Relaxed point defects in KCNS (Pbcm)

Each is one defect in a periodic cell, named by the atoms that it adds and removes. Nearby atoms may have rearranged, and its site needn't be the most stable one. Unless it was free, the lattice is the bulk crystal's, which may come from another functional.

S in place of one K atom (C16K15N16S17, charge -3), relaxed in r2SCAN:
64
Lattice="6.6985 -6.6636 7.5155 -6.6985 -6.6636 7.5155 6.6985 -6.6636 -7.5155" pbc="T T T"
C 4.864 -5.223 -5.239
N 5.488 -6.178 -4.947
K 5.385 -8.534 -3.691
N 6.117 -10.617 -1.871
S 2.741 -9.114 -1.896
C 5.273 -11.459 -1.825
S 4.062 -5.945 -1.753
S 0.955 -11.669 -0.004
K 8.122 -11.659 -0.005
K 5.392 -8.379 -0.028
K 1.18 -4.991 -0.004
S 4.078 -10.794 1.685
C 5.274 -11.86 1.818
N 7.415 -9.399 1.802
C 8.212 -8.519 1.835
S 2.734 -7.29 1.755
N 5.908 -6.159 1.764
C 5.136 -5.26 1.765
S 4.065 -4.044 1.756
S 2.754 -14.214 1.902
S 9.402 -14.114 1.892
N 6.12 -12.7 1.866
N -0.695 -6.019 2.02
C -1.559 -5.208 1.95
N 0.788 -2.871 2.043
C 1.653 -2.052 2.007
C 1.546 -8.295 2.222
N 0.664 -9.003 2.553
K 1.282 -11.645 3.098
K 5.391 -14.781 3.686
K 8.12 -11.579 3.725
K 5.155 -8.452 3.662
K -1.542 -8.208 3.847
K 1.411 -5.068 3.782
N 5.501 -17.134 4.953
N 7.353 -7.664 4.965
C 8.24 -8.365 5.295
C 8.351 -14.601 5.502
N 7.492 -13.776 5.46
N 6.003 -10.642 5.484
S 2.7 -15.869 5.618
C 5.138 -11.451 5.556
S 3.957 -6.059 5.591
C 1.527 -14.754 5.686
N 0.68 -13.925 5.735
S 3.99 -12.588 5.655
C -1.562 -11.395 5.749
N -0.788 -10.497 5.746
S 2.612 -9.323 5.651
C 1.517 -8.133 5.677
N 0.719 -7.254 5.706
S -3.961 -9.364 5.755
S -2.618 -5.866 5.82
K 6.16 -15.819 7.429
K 1.29 -11.66 7.512
K -1.306 -8.277 7.537
K 6.122 -7.52 7.595
N 0.682 -9.392 9.285
C 1.53 -8.565 9.336
S 3.96 -17.25 9.418
S 2.606 -13.992 9.382
S 3.992 -10.733 9.37
K 1.28 -11.69 11.933
C -1.829 -11.425 12.748

S in place of one K atom (C16K15N16S17, charge -2, atomic moments summing to 0.6 μB), relaxed in r2SCAN:
64
Lattice="6.6985 -6.6636 7.5155 -6.6985 -6.6636 7.5155 6.6985 -6.6636 -7.5155" pbc="T T T"
C 4.915 -5.226 -5.329
N 5.573 -6.173 -5.085
K 5.381 -8.49 -3.704
N 6.041 -10.626 -1.861
S 2.749 -9.155 -1.933
C 5.194 -11.46 -1.815
S 4.062 -5.946 -1.806
S 0.893 -11.668 -0.001
K 8.09 -11.659 -0.003
K 5.398 -8.346 -0.026
K 1.209 -4.994 -0.004
S 4.018 -10.758 1.718
C 5.194 -11.86 1.809
N 7.407 -9.406 1.819
C 8.21 -8.532 1.846
S 2.735 -7.302 1.767
N 5.936 -6.133 1.807
C 5.151 -5.245 1.809
S 4.063 -4.042 1.805
S 2.755 -14.165 1.93
S 9.392 -14.104 1.888
N 6.042 -12.692 1.856
C -1.545 -5.228 1.923
N -0.696 -6.055 1.978
N 0.794 -2.836 2.011
C 1.647 -2.007 1.995
C 1.564 -8.344 2.204
N 0.691 -9.074 2.512
K 1.28 -11.662 3.376
K 5.386 -14.827 3.698
K 8.099 -11.588 3.723
K 5.188 -8.426 3.672
K -1.506 -8.235 3.835
K 1.397 -5.062 3.782
N 7.38 -7.592 5.006
N 5.582 -17.145 5.089
C 8.258 -8.316 5.313
C 8.347 -14.644 5.51
N 7.497 -13.811 5.49
N 6.001 -10.604 5.528
S 2.691 -15.879 5.622
C 5.151 -11.431 5.585
S 3.981 -6.054 5.643
C 1.535 -14.745 5.655
N 0.699 -13.903 5.68
S 4.023 -12.592 5.668
C -1.546 -11.409 5.704
N -0.76 -10.523 5.704
S -3.962 -9.353 5.744
S 2.624 -9.302 5.656
C 1.516 -8.122 5.666
N 0.713 -7.247 5.688
S -2.678 -5.901 5.789
K 6.062 -15.578 7.47
K 1.307 -11.66 7.514
K -1.299 -8.309 7.534
K 6.032 -7.751 7.557
N 0.7 -9.415 9.341
S 3.984 -17.26 9.37
S 2.619 -14.015 9.377
S 4.026 -10.73 9.358
C 1.537 -8.574 9.368
K 1.279 -11.666 11.657
C -1.781 -11.426 12.839

S in place of one C atom (C15K16N16S17, charge +2), loosely relaxed in r2SCAN:
64
Lattice="6.6985 -6.6636 7.5155 -6.6985 -6.6636 7.5155 6.6985 -6.6636 -7.5155" pbc="T T T"
N 5.939 -6.201 -5.633
C 5.152 -5.311 -5.649
K 5.27 -8.355 -3.691
S 4.057 -5.897 -1.795
S 2.662 -2.691 -1.798
C 5.076 -11.406 -1.745
N 5.876 -10.53 -1.713
S 2.647 -9.211 -1.628
K 1.167 -11.776 -0.073
K 1.023 -5.003 -0.125
K 5.408 -8.311 0.013
K 8.046 -11.605 0.052
S 3.724 -10.889 1.748
S 2.768 -14.243 1.848
S 9.364 -14.13 1.777
S 10.789 -10.752 1.841
N 7.381 -9.387 1.847
C 8.245 -8.572 1.85
C 5.024 -11.857 1.905
N 0.804 -9.276 1.896
N -0.764 -6.217 1.938
C -1.538 -5.318 1.895
C 5.237 -5.244 1.905
S 3.762 -4.531 1.879
N 0.819 -2.934 1.872
C 1.648 -2.085 1.865
N 5.957 -12.579 1.969
S 2.917 -6.747 2.033
S 2.044 -8.625 2.296
K 8.089 -11.656 3.731
K 5.41 -14.924 3.792
K 1.214 -12.003 3.761
K -1.525 -8.377 3.802
K 5.629 -8.18 3.762
K 1.04 -4.897 3.932
S 2.578 -9.179 4.907
C 1.499 -8.045 5.373
N 5.946 -17.226 5.53
C 5.056 -11.336 5.519
N 5.85 -10.454 5.488
C 5.142 -18.098 5.571
S 2.699 -15.964 5.603
N 7.411 -13.857 5.616
S 3.985 -12.552 5.576
S 4.041 -5.962 5.631
C 1.56 -14.813 5.668
C 8.231 -14.707 5.728
N 0.723 -13.972 5.714
C -1.499 -11.409 5.694
N -0.654 -10.573 5.671
N 0.712 -7.229 5.698
S -2.711 -5.94 5.714
K 5.305 -14.998 7.442
K 1.477 -11.616 7.454
K 5.483 -8.354 7.514
K -1.337 -8.315 7.478
C 1.48 -8.573 9.33
S 2.7 -14.098 9.375
N -0.432 -12.475 9.434
S 4.118 -10.737 9.352
N 0.601 -9.372 9.354
K 1.534 -11.52 11.317
C 1.613 -14.783 13.188
N 0.837 -13.886 13.154

S in place of one C atom (C15K16N16S17, charge +1, atomic moments summing to 0.7 μB), loosely relaxed in r2SCAN:
64
Lattice="6.6985 -6.6636 7.5155 -6.6985 -6.6636 7.5155 6.6985 -6.6636 -7.5155" pbc="T T T"
N 5.953 -6.144 -5.647
C 5.143 -5.274 -5.649
K 5.31 -8.338 -3.727
C 5.099 -11.398 -1.825
N 5.909 -10.531 -1.812
S 4.023 -5.924 -1.816
S 2.647 -2.634 -1.848
S 2.644 -9.233 -1.674
K 1.145 -4.946 -0.065
K 1.263 -11.757 -0.041
K 8.039 -11.659 0.014
K 5.46 -8.309 0.009
S 9.38 -14.109 1.839
C 5.206 -11.994 1.847
S 4.046 -10.864 1.765
S 2.681 -14.113 1.854
N 6.055 -12.819 1.896
S 10.747 -10.745 1.861
N 7.447 -9.441 1.867
N 0.633 -9.285 1.929
C 8.274 -8.588 1.865
N -0.769 -6.149 1.922
C -1.563 -5.267 1.89
C 5.213 -5.239 1.864
S 3.958 -4.207 1.859
N 0.749 -2.823 1.879
C 1.569 -1.965 1.868
S 2.785 -7.026 1.964
S 1.977 -8.758 2.26
K 5.529 -8.262 3.722
K 5.383 -15.005 3.762
K 1.238 -11.855 3.772
K 8.045 -11.689 3.752
K -1.48 -8.331 3.812
K 1.161 -4.882 3.845
S 2.612 -9.206 5.259
N 5.89 -10.49 5.548
C 1.499 -8.042 5.489
C 5.136 -18.086 5.607
N 5.954 -17.225 5.612
S 2.683 -15.937 5.636
S 4 -12.568 5.582
C 5.087 -11.365 5.559
S 4.023 -5.939 5.596
C 1.561 -14.769 5.651
C 8.226 -14.723 5.735
N 0.734 -13.917 5.663
N 7.407 -13.867 5.657
C -1.553 -11.417 5.676
N -0.726 -10.564 5.658
N 0.689 -7.196 5.662
S -2.7 -5.924 5.668
K 5.322 -14.969 7.48
K 1.394 -11.627 7.48
K -1.342 -8.353 7.513
K 5.386 -8.323 7.491
S 2.687 -14.073 9.381
N -0.577 -12.661 9.384
S 4.058 -10.718 9.364
N 0.69 -9.427 9.363
C 1.535 -8.592 9.361
K 1.408 -11.592 11.283
N 0.765 -13.878 13.132
C 1.564 -14.755 13.155

K in place of one N atom (C16K17N15S16, charge +2), loosely relaxed in r2SCAN:
64
Lattice="6.6985 -6.6636 7.5155 -6.6985 -6.6636 7.5155 6.6985 -6.6636 -7.5155" pbc="T T T"
K 5.338 -8.303 -3.782
C 5.116 -11.374 -1.959
N 5.88 -10.473 -1.855
S 9.275 -9.33 -1.904
S 2.644 -9.224 -1.891
S 4.022 -6.002 -1.807
K 1.836 -12.465 -0.054
K 7.993 -11.677 0.035
K 5.58 -8.354 -0.042
K 1.289 -4.875 -0.02
K 0.51 -9.523 0.477
N -0.45 -12.481 1.586
C -1.321 -11.678 1.673
C 5.003 -11.845 1.808
S 3.927 -10.618 1.754
N -0.638 -6.228 1.811
C -1.471 -5.376 1.835
S 9.422 -14.026 1.88
N 5.792 -12.726 1.859
N 7.483 -9.56 1.911
N 5.846 -6.254 1.878
C 5.048 -5.374 1.892
S 3.952 -4.182 1.931
N 0.661 -2.719 1.868
C 8.224 -8.636 1.995
C 1.555 -1.956 2.037
S 2.765 -14.23 2.273
S 2.707 -7.44 2.324
C 1.747 -8.522 2.846
K 5.446 -15.116 3.806
K 8.029 -11.735 3.778
K 1.206 -11.635 3.825
K 5.503 -8.459 3.772
K 1.137 -4.896 3.817
K -1.308 -8.333 3.876
S 3.945 -12.409 5.187
S -2.619 -5.943 5.389
C 5.133 -11.346 5.469
N 7.413 -7.39 5.516
C 1.543 -14.742 5.603
N 0.79 -13.825 5.61
S -3.942 -9.312 5.615
S 2.592 -9.238 5.637
S 4.011 -5.948 5.576
C 5.123 -18.104 5.695
C 8.193 -14.744 5.696
C -1.597 -11.454 5.719
N -0.803 -10.57 5.722
N 6.009 -10.569 5.658
C 1.508 -8.031 5.723
N 5.94 -17.245 5.794
N 7.316 -13.951 5.823
N 0.711 -7.155 5.753
K 4.621 -14.423 7.365
K 5.322 -8.34 7.476
K 1.251 -11.643 7.573
K -1.329 -8.359 7.599
S 4.238 -17.192 9.301
S 4.095 -10.882 9.356
N 0.801 -9.415 9.443
C 1.617 -8.553 9.424
S 2.519 -14.024 9.637
K 1.168 -11.644 11.323
C 1.577 -14.87 13.057

K in place of one N atom (C16K17N15S16, charge -2), loosely relaxed in r2SCAN:
64
Lattice="6.6985 -6.6636 7.5155 -6.6985 -6.6636 7.5155 6.6985 -6.6636 -7.5155" pbc="T T T"
N 5.718 -6.288 -5.219
C 4.741 -5.613 -4.951
K 5.541 -8.382 -3.567
S 2.771 -9.186 -2.218
C 5.268 -11.479 -1.971
N 6.022 -10.583 -1.776
S 4.077 -5.832 -1.681
K 2.165 -11.515 -0.175
K 8.052 -11.536 0.139
K 1.439 -5.152 0.117
K 5.1 -8.29 0.166
C 1.066 -9.337 1.338
S 2.133 -8.03 1.823
S 9.232 -14.077 1.863
S 2.676 -13.986 1.924
N 6.023 -12.72 1.864
N 7.381 -9.274 1.914
C 8.253 -8.467 1.898
N 5.95 -6.098 1.928
N -0.779 -5.905 1.922
C 5.109 -5.259 1.914
C -1.604 -5.05 1.92
S 3.984 -4.094 1.898
N 0.864 -2.81 1.945
C 1.625 -1.898 1.929
C 5.177 -11.871 1.961
S 4.074 -10.683 2.073
S 10.61 -10.82 2.476
K 5.403 -14.879 3.646
K 1.313 -11.456 3.644
K -0.715 -8.35 3.554
K 1.408 -5.202 3.711
K 7.899 -11.555 3.814
K 5.234 -8.277 3.782
N 5.923 -17.221 5.05
S -2.451 -6.047 5.273
C 8.34 -14.697 5.456
N 7.549 -13.812 5.508
S 4.016 -12.503 5.587
S 4.023 -5.901 5.568
S 2.77 -15.917 5.675
C 5.125 -11.325 5.686
N -0.672 -10.48 5.706
C 1.626 -14.769 5.772
N 0.79 -13.929 5.828
C -1.508 -11.324 5.778
N 5.935 -10.46 5.756
S -4.142 -9.153 5.756
S 2.722 -9.218 5.835
C 1.64 -8.015 5.836
N 0.84 -7.137 5.832
K 5.662 -14.542 7.464
K 1.304 -11.669 7.517
K -1.35 -8.266 7.469
K 5.45 -8.246 7.688
K 5.951 -17.738 7.858
N 0.626 -9.475 9.275
C 1.425 -8.591 9.268
S 2.751 -14.038 9.399
S 3.982 -10.536 9.433
K 1.381 -11.668 11.171
C -1.589 -11.407 12.736
C 1.511 -14.581 13.333
N 0.75 -13.666 13.37

K in place of one N atom (C16K17N15S16, charge +1, atomic moments summing to 0.5 μB), loosely relaxed in r2SCAN:
64
Lattice="6.6985 -6.6636 7.5155 -6.6985 -6.6636 7.5155 6.6985 -6.6636 -7.5155" pbc="T T T"
K 5.392 -8.304 -3.768
C 5.148 -11.379 -1.968
S 2.67 -9.244 -1.976
N 5.914 -10.48 -1.863
S 9.245 -9.315 -1.921
S 4.015 -5.98 -1.857
K 1.843 -12.524 -0.086
K 5.404 -8.347 0.023
K 1.351 -4.969 0.045
K 7.975 -11.622 0.06
K 0.586 -9.603 0.41
N -0.446 -12.492 1.583
C -1.309 -11.68 1.677
C 5.065 -11.938 1.817
S 3.947 -10.755 1.773
N -0.757 -6.136 1.774
C -1.578 -5.277 1.818
S 9.444 -13.964 1.918
N 5.883 -12.797 1.873
N 7.415 -9.51 1.948
N 5.898 -6.189 1.876
C 5.096 -5.314 1.889
S 4.027 -4.094 1.918
N 0.666 -2.767 1.883
C 8.184 -8.609 2.015
C 1.549 -1.991 2.047
S 2.554 -7.557 2.113
S 2.739 -14.243 2.286
C 1.574 -8.665 2.744
K 5.276 -8.403 3.747
K 5.462 -15.082 3.791
K 7.997 -11.693 3.79
K 1.27 -11.529 3.828
K 1.251 -5.074 3.778
K -1.185 -8.296 3.872
S 3.96 -12.443 5.255
N 7.357 -7.396 5.446
S -2.585 -5.952 5.376
C 5.143 -11.365 5.517
C 8.225 -8.206 5.496
C 8.227 -14.758 5.639
C 1.505 -14.732 5.62
N 0.746 -13.82 5.64
S -3.973 -9.288 5.613
S 4.003 -5.903 5.649
C 5.122 -18.066 5.696
N 5.948 -17.211 5.742
C -1.597 -11.439 5.696
N -0.801 -10.56 5.717
N 6.014 -10.58 5.696
N 7.356 -13.961 5.777
S 2.643 -9.24 5.794
C 1.56 -8.033 5.831
N 0.758 -7.159 5.862
K 4.674 -14.493 7.376
K 5.336 -8.346 7.493
K 1.243 -11.651 7.571
K -1.282 -8.356 7.578
S 4.26 -17.186 9.321
S 3.995 -10.776 9.376
C 1.646 -8.497 9.442
N 0.84 -9.368 9.451
S 2.535 -14.039 9.632
K 1.177 -11.641 11.293

K in place of one N atom (C16K17N15S16, charge -1, atomic moments summing to 1.6 μB), loosely relaxed in r2SCAN:
64
Lattice="6.6985 -6.6636 7.5155 -6.6985 -6.6636 7.5155 6.6985 -6.6636 -7.5155" pbc="T T T"
N 5.91 -6.234 -5.375
C 4.883 -5.667 -5
K 5.401 -8.269 -3.607
S 2.671 -9.238 -2.116
C 5.283 -11.415 -1.95
N 6.012 -10.504 -1.738
S 3.988 -5.852 -1.636
K 2.412 -11.574 -0.01
K 8.171 -11.53 0.122
K 5.19 -8.294 0.149
K 1.346 -5.115 0.11
C 1.085 -9.318 1.478
S 2.125 -7.987 1.771
S 3.955 -4.098 1.844
S 9.266 -14.099 1.916
N 6.062 -12.716 1.878
N 7.421 -9.306 1.912
C 8.275 -8.483 1.905
N 5.91 -6.109 1.93
N -0.793 -5.928 1.918
C 5.074 -5.266 1.888
C -1.62 -5.079 1.917
N 0.821 -2.77 1.948
S 2.713 -14.021 2.001
C 5.277 -11.836 2.029
C 1.614 -1.89 1.962
S 10.715 -10.788 2.133
S 4.195 -10.641 2.217
K -0.902 -8.439 3.559
K 5.4 -14.853 3.657
K 1.223 -11.547 3.688
K 1.335 -5.151 3.714
K 8.14 -11.572 3.827
K 5.466 -8.271 3.862
N 5.792 -17.231 4.948
S -2.416 -5.999 5.281
C 8.251 -14.736 5.531
S 3.955 -5.953 5.464
S 2.731 -15.859 5.623
N 7.437 -13.877 5.602
S 4.049 -12.498 5.62
C 1.585 -14.714 5.719
C 5.176 -11.334 5.702
N -0.761 -10.508 5.681
S 2.691 -9.255 5.749
N 0.742 -13.881 5.777
C -1.593 -11.351 5.766
N 6.006 -10.489 5.769
S -4.135 -9.038 5.762
C 1.61 -8.051 5.781
N 0.821 -7.164 5.796
C -5.171 -7.801 5.876
K 1.295 -11.66 7.512
K -1.326 -8.285 7.478
K 5.432 -14.668 7.588
K 6.105 -17.889 7.654
K 5.417 -8.271 7.695
N 0.629 -9.461 9.268
C 1.446 -8.598 9.315
S 2.722 -13.999 9.431
S 3.969 -10.566 9.434
K 1.352 -11.641 11.16
C -1.701 -11.431 12.617
N 0.764 -13.554 13.465

K in place of one S atom (C16K17N16S15, charge +1), loosely relaxed in r2SCAN:
64
Lattice="6.6985 -6.6636 7.5155 -6.6985 -6.6636 7.5155 6.6985 -6.6636 -7.5155" pbc="T T T"
N 5.893 -6.167 -5.619
C 5.06 -5.322 -5.607
K 5.381 -8.331 -3.753
C 5.138 -11.419 -1.863
N 5.985 -10.588 -1.887
S 4.09 -5.959 -1.862
S 2.677 -9.229 -1.771
C 1.579 -8.034 -1.758
K 5.975 -8.51 -0.065
K 1.119 -4.599 -0.086
K 8.107 -11.775 0.026
K 1.254 -11.691 0.05
K 3.018 -7.231 0.828
C 5.147 -11.732 1.843
S 4.04 -10.538 1.836
N 5.741 -6.314 1.778
N -0.539 -6.016 1.812
C 5.001 -5.387 1.835
C -1.424 -5.224 1.842
S 2.744 -14.007 1.9
N 5.924 -12.627 1.86
S 10.621 -10.832 1.922
S 3.906 -4.192 1.87
N 0.762 -2.664 1.941
C 1.601 -1.825 1.926
S 9.303 -14.166 1.972
N 0.363 -9.711 1.971
N 7.625 -9.487 2.014
C 1.214 -8.905 2.047
C 8.375 -8.568 1.986
K 5.379 -14.96 3.766
K 1.314 -11.65 3.764
K 8.031 -11.718 3.788
K 5.557 -8.361 3.829
K -1.364 -8.3 3.796
K 1.26 -4.921 3.827
N 0.863 -13.837 5.515
S 4.054 -5.926 5.52
C 5.152 -18.059 5.564
N 5.963 -17.193 5.597
C 1.655 -14.721 5.551
S 4.02 -12.589 5.612
C 5.093 -11.383 5.595
N 5.884 -10.498 5.589
S -3.995 -9.223 5.593
S 2.686 -9.205 5.589
C 1.553 -8.048 5.613
N 0.721 -7.201 5.631
S 2.71 -15.947 5.651
C -1.535 -11.406 5.723
S -2.7 -5.898 5.681
N 7.491 -13.809 5.807
N -0.746 -10.523 5.753
K 1.368 -11.601 7.484
K -1.325 -8.283 7.534
K 5.282 -8.252 7.524
K 5.315 -15.007 7.565
S 2.675 -13.961 9.43
S 4.103 -10.765 9.39
N 0.654 -9.521 9.432
C 1.487 -8.673 9.453
K 1.35 -11.623 11.334
C 1.587 -14.714 13.17
N 0.765 -13.859 13.208

K in place of one S atom (C16K17N16S15, charge -1), loosely relaxed in r2SCAN:
64
Lattice="6.6985 -6.6636 7.5155 -6.6985 -6.6636 7.5155 6.6985 -6.6636 -7.5155" pbc="T T T"
C 8.118 -8.317 -5.584
N 5.96 -6.036 -5.587
C 5.135 -5.185 -5.623
K 5.323 -8.277 -3.751
N 5.98 -10.728 -2.225
S 4.009 -5.807 -2.166
S 9.286 -9.26 -1.652
S 2.778 -9.196 -1.675
C 1.699 -7.978 -1.614
K 5.92 -8.979 -0.147
K 8.106 -11.87 0.003
K 1.148 -4.393 0.029
K 1.29 -11.611 0.114
K 3.338 -6.853 0.775
N 5.9 -6.961 1.554
N 5.936 -12.711 1.749
S 3.63 -4.096 1.669
C 5.139 -11.839 1.826
S 10.697 -10.7 1.846
S 4.036 -10.642 1.925
N 7.693 -9.593 1.935
C 8.418 -8.654 1.917
N -0.687 -5.938 1.855
C -1.563 -5.14 1.856
N 0.497 -2.395 1.905
S 9.353 -14.013 2.039
S 2.608 -13.877 1.967
N 0.652 -9.473 1.972
C 1.464 -8.625 2.045
K 4.991 -15.528 3.564
K 1.479 -4.848 3.63
K -1.3 -8.217 3.735
K 7.859 -11.742 3.807
K 1.326 -11.584 3.813
K 5.442 -8.404 3.919
S -4.132 -9.185 5.336
N 0.732 -13.842 5.55
C -1.57 -11.309 5.459
N -0.741 -10.463 5.525
C -1.565 -4.877 5.458
S 4.034 -12.695 5.575
C 5.063 -11.449 5.627
N 0.748 -7.214 5.573
S 4.025 -5.897 5.645
C 5.151 -18.062 5.725
C 1.533 -14.709 5.669
N 5.817 -10.533 5.662
C 1.549 -8.083 5.655
S -2.718 -5.987 5.689
N 5.973 -17.209 5.783
S 2.661 -9.262 5.763
N 7.646 -13.732 5.987
K 5.443 -14.912 7.566
K 1.043 -11.629 7.59
K -1.647 -8.576 7.6
K 5.238 -8.189 7.589
S 2.712 -14.039 9.386
S 3.946 -10.698 9.358
N 0.704 -9.369 9.461
C 1.528 -8.52 9.497
C -0.455 -12.78 9.809
K 1.426 -11.504 11.436
C 1.489 -14.673 13.127
N 0.69 -13.822 13.343

C in place of one N atom (C17K16N15S16, charge -1), loosely relaxed in r2SCAN:
64
Lattice="6.6985 -6.6636 7.5155 -6.6985 -6.6636 7.5155 6.6985 -6.6636 -7.5155" pbc="T T T"
N 5.881 -6.176 -5.637
C 5.076 -5.304 -5.637
K 5.4 -8.337 -3.754
S 2.681 -9.257 -1.962
C 5.149 -11.412 -1.892
N 5.96 -10.545 -1.882
S 4.039 -5.914 -1.915
K 1.308 -11.615 -0.002
K 8.003 -11.633 -0.001
K 5.263 -8.301 0.035
K 1.376 -5.103 0.041
S 2.644 -14.066 1.879
S 9.334 -14.062 1.879
N 5.983 -12.788 1.878
C 5.16 -11.931 1.878
S 4.03 -10.773 1.878
S 10.67 -10.783 1.88
C 0.723 -9.521 1.87
N 7.417 -9.415 1.878
C 1.579 -8.609 1.879
C 8.243 -8.562 1.879
S 2.723 -7.384 1.89
N 6.005 -6.057 1.878
N -0.772 -6.039 1.878
C -1.595 -5.187 1.878
C 5.181 -5.202 1.879
N 0.747 -2.807 1.879
C 1.557 -1.939 1.879
K -1.202 -8.355 3.719
K 5.268 -8.305 3.727
K 1.372 -5.097 3.719
K 5.382 -14.971 3.765
K 1.308 -11.609 3.752
K 8.003 -11.633 3.76
C 5.146 -18.06 5.616
N 5.963 -17.2 5.576
S 2.654 -15.919 5.625
C 1.541 -14.741 5.647
C 8.276 -14.736 5.567
N 7.461 -13.873 5.569
C 5.149 -11.412 5.649
N 5.961 -10.546 5.642
S -4.043 -9.256 5.647
S -2.649 -5.938 5.607
N 0.723 -13.881 5.659
S 4.05 -12.601 5.662
C -1.552 -11.396 5.654
N -0.736 -10.536 5.692
S 2.68 -9.258 5.719
C 1.578 -8.072 5.706
N 0.763 -7.209 5.705
S 4.039 -5.913 5.672
K 5.49 -15.018 7.548
K 1.323 -11.672 7.514
K -1.317 -8.308 7.505
K 5.4 -8.338 7.512
S 2.68 -14.071 9.395
S -2.631 -10.69 9.394
S 3.986 -10.677 9.394
N 0.722 -9.448 9.393
C 1.533 -8.581 9.394
K 1.323 -11.672 11.273
C 1.541 -14.742 13.14
N 0.723 -13.882 13.128

C in place of one S atom (C17K16N16S15, charge -2), loosely relaxed in r2SCAN:
64
Lattice="6.6985 -6.6636 7.5155 -6.6985 -6.6636 7.5155 6.6985 -6.6636 -7.5155" pbc="T T T"
N 5.895 -6.161 -5.638
C 5.109 -5.273 -5.639
K 5.509 -8.372 -3.758
S 2.689 -9.267 -2.11
S 4.046 -5.887 -2.082
C 5.134 -11.406 -1.893
N 5.912 -10.514 -1.843
K 7.929 -11.54 0.011
K 1.334 -11.488 0.061
K 4.887 -8.187 0.152
K 1.578 -5.454 0.174
S 2.619 -14.064 1.879
S 9.33 -14.021 1.878
N 5.955 -12.763 1.878
C 5.1 -11.932 1.879
S 3.968 -10.766 1.879
S 10.727 -10.722 1.875
N 0.795 -9.52 1.884
N 7.335 -9.351 1.876
C 1.67 -8.581 1.881
C 8.197 -8.536 1.878
C 2.561 -7.623 1.872
N -0.812 -6.072 1.881
N 6.025 -6.018 1.877
C -1.605 -5.194 1.88
C 5.187 -5.181 1.878
N 0.804 -2.884 1.876
C 1.571 -1.98 1.877
K -0.985 -8.388 3.646
K 4.887 -8.185 3.6
K 1.577 -5.46 3.58
K 5.336 -14.95 3.75
K 1.332 -11.492 3.7
K 7.929 -11.54 3.744
C 8.281 -14.746 5.429
N 7.471 -13.879 5.444
N 5.979 -17.193 5.562
S 2.633 -15.928 5.589
C 1.541 -14.725 5.617
N 0.746 -13.845 5.63
C -1.536 -11.384 5.597
N 5.916 -10.517 5.604
S -2.643 -5.958 5.558
C 5.163 -18.046 5.677
S 4.058 -12.623 5.716
C 5.137 -11.408 5.653
N -0.721 -10.532 5.718
S -4.062 -9.263 5.679
C 1.582 -8.085 5.84
N 0.772 -7.219 5.826
S 4.048 -5.887 5.833
S 2.691 -9.269 5.863
K 1.324 -11.713 7.53
K 5.508 -8.372 7.514
K -1.362 -8.286 7.523
K 5.722 -15.046 7.628
S 2.691 -14.095 9.395
S -2.637 -10.675 9.395
S 3.998 -10.65 9.394
N 0.718 -9.415 9.393
C 1.523 -8.543 9.393
K 1.321 -11.712 11.258
C 1.544 -14.725 13.172
N 0.75 -13.844 13.162

C in place of one S atom (C17K16N16S15, charge -1, atomic moments summing to 0.5 μB), loosely relaxed in r2SCAN:
64
Lattice="6.6985 -6.6636 7.5155 -6.6985 -6.6636 7.5155 6.6985 -6.6636 -7.5155" pbc="T T T"
N 5.928 -6.138 -5.637
C 5.126 -5.264 -5.638
K 5.48 -8.371 -3.753
S 2.672 -9.261 -1.997
S 4.048 -5.904 -2.02
C 5.127 -11.401 -1.874
N 5.912 -10.514 -1.828
K 1.328 -11.575 0.03
K 7.949 -11.573 0.002
K 5.061 -8.218 0.122
K 1.523 -5.311 0.143
S 2.621 -14.075 1.879
S 9.344 -14.03 1.878
N 5.946 -12.771 1.878
C 5.103 -11.934 1.878
S 3.984 -10.765 1.878
S 10.736 -10.729 1.877
N 0.798 -9.431 1.881
N 7.337 -9.363 1.877
C 8.201 -8.551 1.878
C 1.672 -8.543 1.878
C 2.598 -7.604 1.875
N -0.792 -6.093 1.88
N 6.014 -6.04 1.878
C -1.589 -5.217 1.88
C 5.18 -5.198 1.879
N 0.804 -2.888 1.877
C 1.578 -1.989 1.878
K 5.062 -8.218 3.631
K 1.525 -5.315 3.61
K 1.329 -11.577 3.729
K -1.172 -8.356 3.706
K 5.368 -14.963 3.768
K 7.948 -11.574 3.753
C 8.271 -14.741 5.527
N 7.459 -13.875 5.546
N 5.972 -17.201 5.609
S 2.635 -15.929 5.598
C 1.544 -14.732 5.63
N 0.743 -13.857 5.643
C -1.545 -11.393 5.594
C 5.128 -11.402 5.633
N 5.914 -10.516 5.588
S -2.651 -5.945 5.59
C 5.154 -18.056 5.678
S 4.048 -12.609 5.684
N -0.727 -10.538 5.667
S -4.062 -9.264 5.671
C 1.572 -8.079 5.744
N 0.761 -7.214 5.725
S 2.673 -9.262 5.753
S 4.049 -5.905 5.774
K 1.334 -11.689 7.516
K 5.479 -8.371 7.509
K -1.331 -8.3 7.505
K 5.53 -15.018 7.566
S 2.676 -14.098 9.394
S -2.62 -10.677 9.395
S 4.022 -10.684 9.394
N 0.736 -9.421 9.393
C 1.546 -8.553 9.394
K 1.332 -11.689 11.271
N 0.744 -13.856 13.146
C 1.545 -14.731 13.157
